Relaxed structures from a DFT study of CHCHC(C)O adsorbed on Ru(10-15)

They can include metastable forms and reference structures, such as a clean host or a free molecule. Learned potentials proposed many of the starting structures, and made any amorphous part.

A slab (C4H2ORu80), relaxed in rev-vdW-DF2 with the first 40 atoms held:
87
Lattice="12.5651 0 0 -1.1695 10.7792 0 0 0 22.5" pbc="T T F"
Ru 6.883 0.747 6
Ru 6.591 3.442 6
Ru 6.299 6.136 6
Ru 6.006 8.831 6
Ru 0.308 0.034 6.134
Ru 0.016 2.728 6.134
Ru -0.276 5.423 6.134
Ru -0.569 8.118 6.134
Ru 4.544 1.856 6.804
Ru 4.252 4.551 6.804
Ru 3.96 7.246 6.804
Ru 3.667 9.941 6.804
Ru 10.535 1.143 6.937
Ru 10.242 3.838 6.937
Ru 9.95 6.533 6.937
Ru 9.657 9.227 6.937
Ru 2.498 0.271 7.607
Ru 2.205 2.966 7.607
Ru 1.913 5.661 7.607
Ru 1.621 8.355 7.607
Ru 8.196 2.252 7.741
Ru 7.903 4.947 7.741
Ru 7.611 7.642 7.741
Ru 7.318 10.337 7.741
Ru 0.159 1.381 8.411
Ru -0.134 4.075 8.411
Ru -0.426 6.77 8.411
Ru -0.718 9.465 8.411
Ru 6.149 0.667 8.544
Ru 5.857 3.362 8.544
Ru 5.564 6.057 8.544
Ru 5.272 8.752 8.544
Ru 10.385 2.49 9.214
Ru 10.092 5.185 9.214
Ru 9.8 7.88 9.214
Ru 9.508 10.574 9.214
Ru 3.81 1.777 9.348
Ru 3.518 4.471 9.348
Ru 3.225 7.166 9.348
Ru 2.933 9.861 9.348
Ru 8.351 0.902 10.034
Ru 8.031 3.61 9.998
Ru 7.762 6.292 10.018
Ru 7.465 8.989 10.008
Ru 1.77 0.19 10.112
Ru 1.476 2.885 10.113
Ru 1.182 5.576 10.107
Ru 0.894 8.275 10.109
Ru 6.009 2.02 10.777
Ru 5.691 4.729 10.78
Ru 5.416 7.415 10.798
Ru 5.126 10.1 10.808
Ru 11.982 1.308 10.949
Ru 11.71 3.986 10.947
Ru 11.383 6.68 10.948
Ru 11.097 9.374 10.931
Ru 3.928 0.415 11.635
Ru 3.627 3.124 11.642
Ru 3.338 5.825 11.641
Ru 3.052 8.52 11.644
Ru 9.042 7.795 11.738
Ru 8.765 10.472 11.728
Ru 9.652 2.371 11.754
Ru 9.356 5.138 11.795
Ru 1.599 1.527 12.332
Ru 1.318 4.226 12.332
Ru 1.008 6.916 12.318
Ru 0.702 9.62 12.321
Ru 6.928 6.235 12.482
Ru 6.673 8.905 12.476
Ru 7.612 0.784 12.561
Ru 7.19 3.544 12.59
Ru 11.984 2.651 13.114
Ru 11.659 5.382 13.104
Ru 11.32 8.051 13.085
Ru 11.031 10.698 13.087
Ru 5.211 1.916 13.244
C 9.076 3.764 13.226
Ru 4.956 4.68 13.235
Ru 4.717 7.339 13.228
Ru 4.402 9.974 13.238
C 7.177 2.177 14.141
C 9.537 2.725 14.131
C 8.489 1.784 14.538
O 10.746 2.692 14.676
H 6.343 1.935 14.898
H 8.701 1.069 15.338

A slab (C4H2ORu80), relaxed in rev-vdW-DF2 with the first 40 atoms held:
87
Lattice="12.5651 0 0 -1.1695 10.7792 0 0 0 22.5" pbc="T T F"
Ru 6.883 0.747 6
Ru 6.591 3.442 6
Ru 6.299 6.136 6
Ru 6.006 8.831 6
Ru 0.308 0.034 6.134
Ru 0.016 2.728 6.134
Ru -0.276 5.423 6.134
Ru -0.569 8.118 6.134
Ru 4.544 1.856 6.804
Ru 4.252 4.551 6.804
Ru 3.96 7.246 6.804
Ru 3.667 9.941 6.804
Ru 10.535 1.143 6.937
Ru 10.242 3.838 6.937
Ru 9.95 6.533 6.937
Ru 9.657 9.227 6.937
Ru 2.498 0.271 7.607
Ru 2.205 2.966 7.607
Ru 1.913 5.661 7.607
Ru 1.621 8.355 7.607
Ru 8.196 2.252 7.741
Ru 7.903 4.947 7.741
Ru 7.611 7.642 7.741
Ru 7.318 10.337 7.741
Ru 0.159 1.381 8.411
Ru -0.134 4.075 8.411
Ru -0.426 6.77 8.411
Ru -0.718 9.465 8.411
Ru 6.149 0.667 8.544
Ru 5.857 3.362 8.544
Ru 5.564 6.057 8.544
Ru 5.272 8.752 8.544
Ru 10.385 2.49 9.214
Ru 10.092 5.185 9.214
Ru 9.8 7.88 9.214
Ru 9.508 10.574 9.214
Ru 3.81 1.777 9.348
Ru 3.518 4.471 9.348
Ru 3.225 7.166 9.348
Ru 2.933 9.861 9.348
Ru 8.352 0.914 10.024
Ru 8.034 3.588 9.988
Ru 7.757 6.306 10.025
Ru 7.468 8.993 10.012
Ru 1.765 0.199 10.118
Ru 1.472 2.882 10.11
Ru 1.18 5.588 10.112
Ru 0.895 8.279 10.118
Ru 6.004 1.992 10.787
Ru 5.709 4.722 10.806
Ru 5.419 7.399 10.808
Ru 5.122 10.089 10.801
Ru 11.958 1.303 10.939
Ru 11.395 6.691 10.933
Ru 11.092 9.395 10.931
Ru 11.713 4.008 10.962
Ru 3.913 0.409 11.635
Ru 3.63 3.114 11.64
Ru 3.348 5.825 11.633
Ru 3.058 8.504 11.647
Ru 9.369 5.167 11.684
Ru 9.056 7.821 11.728
Ru 8.755 10.508 11.741
Ru 9.664 2.391 11.821
Ru 1.57 1.547 12.342
Ru 1.346 4.231 12.313
Ru 0.994 6.926 12.343
Ru 0.692 9.622 12.322
Ru 7.532 0.765 12.483
Ru 7.121 3.473 12.538
Ru 6.672 8.899 12.476
Ru 7.028 6.185 12.559
C 8.984 3.748 13.138
Ru 11.296 8.069 13.081
Ru 11.005 10.734 13.094
Ru 5.277 1.904 13.229
Ru 11.963 2.727 13.168
Ru 4.97 4.621 13.244
Ru 11.681 5.383 13.161
Ru 4.726 7.326 13.238
Ru 4.429 10.001 13.235
C 9.21 4.811 14.117
O 8.261 5.695 14.326
C 11.483 3.879 14.772
C 10.427 4.823 14.921
H -0.365 3.82 15.604
H 10.396 5.496 15.786

A slab (C4H2ORu80), relaxed in rev-vdW-DF2 with the first 40 atoms held:
87
Lattice="12.5651 0 0 -1.1695 10.7792 0 0 0 22.5" pbc="T T F"
Ru 6.883 0.747 6
Ru 6.591 3.442 6
Ru 6.299 6.136 6
Ru 6.006 8.831 6
Ru 0.308 0.034 6.134
Ru 0.016 2.728 6.134
Ru -0.276 5.423 6.134
Ru -0.569 8.118 6.134
Ru 4.544 1.856 6.804
Ru 4.252 4.551 6.804
Ru 3.96 7.246 6.804
Ru 3.667 9.941 6.804
Ru 10.535 1.143 6.937
Ru 10.242 3.838 6.937
Ru 9.95 6.533 6.937
Ru 9.657 9.227 6.937
Ru 2.498 0.271 7.607
Ru 2.205 2.966 7.607
Ru 1.913 5.661 7.607
Ru 1.621 8.355 7.607
Ru 8.196 2.252 7.741
Ru 7.903 4.947 7.741
Ru 7.611 7.642 7.741
Ru 7.318 10.337 7.741
Ru 0.159 1.381 8.411
Ru -0.134 4.075 8.411
Ru -0.426 6.77 8.411
Ru -0.718 9.465 8.411
Ru 6.149 0.667 8.544
Ru 5.857 3.362 8.544
Ru 5.564 6.057 8.544
Ru 5.272 8.752 8.544
Ru 10.385 2.49 9.214
Ru 10.092 5.185 9.214
Ru 9.8 7.88 9.214
Ru 9.508 10.574 9.214
Ru 3.81 1.777 9.348
Ru 3.518 4.471 9.348
Ru 3.225 7.166 9.348
Ru 2.933 9.861 9.348
Ru 8.323 0.89 9.99
Ru 8.048 3.616 10.02
Ru 7.775 6.291 10.023
Ru 7.475 9 10.027
Ru 1.77 0.192 10.11
Ru 1.471 2.887 10.118
Ru 1.18 5.59 10.12
Ru 0.881 8.278 10.118
Ru 6.001 2.014 10.814
Ru 5.702 4.719 10.795
Ru 5.412 7.398 10.803
Ru 5.124 10.101 10.798
Ru 11.997 1.295 10.948
Ru 11.682 3.983 10.953
Ru 11.378 6.678 10.954
Ru 11.084 9.391 10.954
Ru 3.932 0.415 11.631
Ru 3.625 3.125 11.64
Ru 3.341 5.821 11.643
Ru 3.053 8.501 11.633
Ru 9.643 2.447 11.655
Ru 9.037 7.811 11.748
Ru 8.771 10.477 11.808
Ru 9.296 5.05 11.879
Ru 1.637 1.528 12.323
Ru 1.298 4.244 12.337
Ru 1.01 6.945 12.329
Ru 0.692 9.635 12.329
Ru 7.217 3.531 12.487
Ru 6.946 6.228 12.482
Ru 6.649 8.865 12.486
Ru 7.479 0.838 12.593
Ru 11.543 5.328 13.1
Ru 11.327 8.049 13.084
C 9.346 1.149 13.189
Ru 5.269 1.94 13.24
Ru 12.009 2.697 13.151
Ru 4.997 4.638 13.23
Ru 4.712 7.328 13.239
Ru 4.426 10.018 13.234
Ru 11.067 10.696 13.152
C 9.71 4.491 13.903
C 10.211 1.86 14.104
C 10.251 3.28 14.514
O 11.286 1.167 14.594
H 9.33 5.212 14.646
H 10.607 3.393 15.549

A slab (C4H2ORu80), relaxed in rev-vdW-DF2 with the first 40 atoms held:
87
Lattice="12.5651 0 0 -1.1695 10.7792 0 0 0 22.5" pbc="T T F"
Ru 6.883 0.747 6
Ru 6.591 3.442 6
Ru 6.299 6.136 6
Ru 6.006 8.831 6
Ru 0.308 0.034 6.134
Ru 0.016 2.728 6.134
Ru -0.276 5.423 6.134
Ru -0.569 8.118 6.134
Ru 4.544 1.856 6.804
Ru 4.252 4.551 6.804
Ru 3.96 7.246 6.804
Ru 3.667 9.941 6.804
Ru 10.535 1.143 6.937
Ru 10.242 3.838 6.937
Ru 9.95 6.533 6.937
Ru 9.657 9.227 6.937
Ru 2.498 0.271 7.607
Ru 2.205 2.966 7.607
Ru 1.913 5.661 7.607
Ru 1.621 8.355 7.607
Ru 8.196 2.252 7.741
Ru 7.903 4.947 7.741
Ru 7.611 7.642 7.741
Ru 7.318 10.337 7.741
Ru 0.159 1.381 8.411
Ru -0.134 4.075 8.411
Ru -0.426 6.77 8.411
Ru -0.718 9.465 8.411
Ru 6.149 0.667 8.544
Ru 5.857 3.362 8.544
Ru 5.564 6.057 8.544
Ru 5.272 8.752 8.544
Ru 10.385 2.49 9.214
Ru 10.092 5.185 9.214
Ru 9.8 7.88 9.214
Ru 9.508 10.574 9.214
Ru 3.81 1.777 9.348
Ru 3.518 4.471 9.348
Ru 3.225 7.166 9.348
Ru 2.933 9.861 9.348
Ru 8.343 0.907 10
Ru 8.059 3.601 10.011
Ru 7.761 6.298 10.013
Ru 7.458 8.981 10.011
Ru 1.774 0.192 10.118
Ru 1.472 2.9 10.109
Ru 1.176 5.573 10.12
Ru 0.896 8.274 10.117
Ru 6.002 2.021 10.799
Ru 5.713 4.709 10.797
Ru 5.41 7.399 10.799
Ru 5.124 10.101 10.799
Ru 11.993 1.299 10.934
Ru 11.386 6.696 10.95
Ru 11.123 9.383 10.903
Ru 11.67 3.992 10.968
Ru 3.632 3.124 11.636
Ru 3.333 5.81 11.648
Ru 3.047 8.512 11.638
Ru 3.927 0.418 11.653
Ru 9.619 2.4 11.732
Ru 9.334 5.108 11.742
Ru 8.774 10.48 11.733
Ru 9.052 7.809 11.786
Ru 1.628 1.564 12.301
Ru 1.274 4.239 12.34
Ru 1.019 6.913 12.326
Ru 0.719 9.605 12.338
Ru 7.522 0.857 12.469
Ru 7.263 3.525 12.473
Ru 6.942 6.184 12.477
Ru 6.638 8.9 12.502
Ru 12.261 0.005 13.103
Ru 11.837 2.561 13.136
Ru 11.606 5.379 13.095
Ru 11.27 8.06 13.108
Ru 5.305 1.946 13.227
Ru 5.015 4.631 13.229
Ru 4.684 7.3 13.233
Ru 4.395 10.041 13.239
C 9.545 9.262 13.333
C 8.531 9.827 14.229
O 7.379 9.218 14.407
C 11.171 0.983 14.577
C 10.01 0.283 14.913
H 11.509 1.736 15.329
H 9.339 0.593 15.723

A slab (C4H2ORu80), relaxed in rev-vdW-DF2 with the first 40 atoms held:
87
Lattice="12.5651 0 0 -1.1695 10.7792 0 0 0 22.5" pbc="T T F"
Ru 6.883 0.747 6
Ru 6.591 3.442 6
Ru 6.299 6.136 6
Ru 6.006 8.831 6
Ru 0.308 0.034 6.134
Ru 0.016 2.728 6.134
Ru -0.276 5.423 6.134
Ru -0.569 8.118 6.134
Ru 4.544 1.856 6.804
Ru 4.252 4.551 6.804
Ru 3.96 7.246 6.804
Ru 3.667 9.941 6.804
Ru 10.535 1.143 6.937
Ru 10.242 3.838 6.937
Ru 9.95 6.533 6.937
Ru 9.657 9.227 6.937
Ru 2.498 0.271 7.607
Ru 2.205 2.966 7.607
Ru 1.913 5.661 7.607
Ru 1.621 8.355 7.607
Ru 8.196 2.252 7.741
Ru 7.903 4.947 7.741
Ru 7.611 7.642 7.741
Ru 7.318 10.337 7.741
Ru 0.159 1.381 8.411
Ru -0.134 4.075 8.411
Ru -0.426 6.77 8.411
Ru -0.718 9.465 8.411
Ru 6.149 0.667 8.544
Ru 5.857 3.362 8.544
Ru 5.564 6.057 8.544
Ru 5.272 8.752 8.544
Ru 10.385 2.49 9.214
Ru 10.092 5.185 9.214
Ru 9.8 7.88 9.214
Ru 9.508 10.574 9.214
Ru 3.81 1.777 9.348
Ru 3.518 4.471 9.348
Ru 3.225 7.166 9.348
Ru 2.933 9.861 9.348
Ru 8.354 0.905 10.012
Ru 8.049 3.601 10.007
Ru 7.749 6.29 10.014
Ru 7.465 8.991 10.003
Ru 1.764 0.198 10.111
Ru 1.476 2.881 10.111
Ru 1.183 5.58 10.12
Ru 0.895 8.277 10.119
Ru 6.003 2.011 10.797
Ru 5.706 4.708 10.8
Ru 5.414 7.404 10.801
Ru 5.126 10.105 10.797
Ru 11.682 3.995 10.944
Ru 11.415 6.697 10.903
Ru 11.11 9.378 10.932
Ru 11.961 1.309 10.954
Ru 3.922 0.428 11.636
Ru 3.634 3.12 11.649
Ru 3.335 5.821 11.64
Ru 9.623 2.418 11.743
Ru 9.078 7.816 11.734
Ru 3.051 8.504 11.653
Ru 8.759 10.478 11.732
Ru 9.349 5.101 11.755
Ru 1.566 1.537 12.331
Ru 1.321 4.208 12.319
Ru 0.994 6.931 12.341
Ru 0.732 9.64 12.32
Ru 7.557 0.824 12.473
Ru 7.239 3.488 12.473
Ru 6.945 6.201 12.526
Ru 6.653 8.93 12.467
Ru 11.905 2.683 13.093
Ru 11.565 5.353 13.098
Ru 11.02 10.729 13.094
Ru 5.313 1.935 13.23
Ru 4.987 4.61 13.234
Ru 4.696 7.345 13.237
Ru 11.339 8.053 13.166
Ru 4.435 10.026 13.225
C 9.793 6.512 13.28
O 7.733 6.426 14.488
C 8.965 6.786 14.455
C 10.761 8.204 15.104
C 9.604 7.57 15.483
H 11.311 8.804 15.842
H 9.127 7.677 16.463
